Relaxed structures from a DFT study of gaseous CoCp(CO)2; name: dicarbonyl(cyclopentadienyl)cobalt

They can include metastable forms and fragments. An ion may have rearranged or come apart. Learned potentials proposed many of the starting structures.

The cation of CoCp(CO)2 (7 C, 1 Co, 5 H and 2 O atoms, charge +1, doublet), relaxed in ωB97X-D3(BJ):
15
pbc="F F F"
Co 0.787 -0.018 0.016
C -0.596 1.001 -1.216
C -0.75 1.36 0.147
C -1.158 0.174 0.892
C -1.162 -0.903 0.007
C -0.758 -0.405 -1.303
H -0.299 1.666 -2.028
H -0.663 2.367 0.557
H -1.384 0.14 1.958
H -1.394 -1.941 0.249
H -0.679 -1.004 -2.211
C 1.741 -1.576 -0.343
O 2.268 -2.545 -0.559
C 1.755 0.641 1.464
O 2.29 1.041 2.369

The anion of CoCp(CO)2 (7 C, 1 Co, 5 H and 2 O atoms, charge -1, doublet), relaxed in ωB97X-D3(BJ):
15
pbc="F F F"
Co 0.828 -0.21 0.241
C -0.552 0.898 -1.221
C -0.855 1.393 0.081
C -1.351 0.314 0.858
C -1.378 -0.849 0.031
C -0.919 -0.478 -1.262
H -0.152 1.48 -2.052
H -0.678 2.41 0.436
H -1.639 0.358 1.91
H -1.712 -1.843 0.333
H -0.793 -1.148 -2.114
C 1.959 -1.452 -0.367
O 2.749 -2.24 -0.708
C 1.874 0.484 1.514
O 2.618 0.882 2.32
